Relaxed point defects in Zr9S2 (I41/amd)

Each is one defect in a periodic cell, named by the atoms that it adds and removes. Nearby atoms may have rearranged, and its site needn't be the most stable one. Unless it was free, the lattice is the bulk crystal's, which may come from another functional.

One interstitial He atom (HeS16Zr72), relaxed in r2SCAN with the lattice free:
89
Lattice="-9.797 -0.0001 0.0001 -9.7971 -9.8035 -0.0047 -19.5941 0.009 19.323" pbc="T T T"
Zr -9.786 -7.327 0.03
Zr -16.14 -7.358 0.968
Zr -13.23 -7.359 0.969
Zr -14.685 -4.152 1.327
Zr -4.888 -0.751 1.326
He -19.576 -8.026 2.147
Zr -11.951 -2.46 2.074
Zr -7.622 -2.459 2.075
S -16.943 -9.58 2.382
S -12.428 -9.58 2.383
S -16.909 -5.111 2.409
S -12.461 -5.112 2.409
Zr -9.787 -0.37 2.734
Zr -9.786 -4.613 2.764
Zr -17.768 -7.314 3.57
Zr -11.602 -7.316 3.57
Zr -14.685 -8.791 3.855
Zr -14.685 -5.915 3.861
Zr -14.685 -2.435 4.671
Zr -17.125 -4.215 4.834
Zr -12.245 -4.215 4.834
Zr -12.232 -0.674 4.827
Zr -7.342 -0.674 4.827
Zr -9.787 -2.452 5.015
Zr -19.584 -8.803 5.841
Zr -19.583 -5.922 5.812
Zr -22.816 -7.35 6.188
Zr -16.351 -7.35 6.187
Zr -14.685 -4.579 6.926
Zr -14.685 -0.311 6.914
S -21.82 -9.581 7.246
S -17.346 -9.58 7.246
S -21.822 -5.115 7.25
S -17.344 -5.116 7.25
Zr -16.855 -2.444 7.592
Zr -12.514 -2.444 7.591
Zr -19.583 -4.14 8.319
Zr -9.786 -0.757 8.332
Zr -21.021 -7.349 8.681
Zr -18.145 -7.349 8.681
Zr -24.482 -7.351 9.49
Zr -22.727 -4.895 9.66
Zr -16.439 -4.896 9.66
Zr -16.441 0 9.66
Zr -12.928 0 9.66
Zr -14.684 -2.448 9.826
Zr -21.024 -2.449 10.643
Zr -18.142 -2.449 10.643
Zr -29.38 -9.036 11.002
Zr -19.583 -5.661 10.999
Zr -26.642 -7.351 11.721
Zr -22.321 -7.351 11.721
S -21.817 -4.682 12.069
S -17.35 -4.682 12.069
S -21.817 -0.219 12.068
S -17.35 -0.219 12.068
Zr -24.482 -9.511 12.406
Zr -24.482 -5.192 12.412
Zr -22.795 -2.452 13.146
Zr -16.371 -2.452 13.146
Zr -19.583 -3.889 13.504
Zr -19.583 -1.015 13.506
Zr -29.38 -7.346 14.297
Zr -31.828 -9.109 14.467
Zr -26.933 -9.109 14.467
Zr -26.931 -5.595 14.478
Zr -22.032 -5.595 14.478
Zr -24.482 -7.349 14.639
Zr -24.482 -3.897 15.466
Zr -24.481 -1.01 15.458
Zr -27.69 -2.451 15.828
Zr -21.274 -2.451 15.828
Zr -29.381 -9.5 16.525
Zr -29.381 -5.209 16.546
S -26.715 -4.687 16.897
S -22.249 -4.687 16.897
S -26.701 -0.222 16.878
S -22.263 -0.222 16.879
Zr -31.571 -7.361 17.205
Zr -27.19 -7.361 17.206
Zr -34.279 -9.061 17.993
Zr -24.482 -5.652 17.996
Zr -25.92 -2.456 18.337
Zr -23.044 -2.456 18.337
Zr -29.381 -2.467 19.148
Zr -31.136 -4.914 19.312
Zr -27.625 -4.913 19.312
Zr -27.614 -0.029 19.274
Zr -21.35 -0.028 19.276
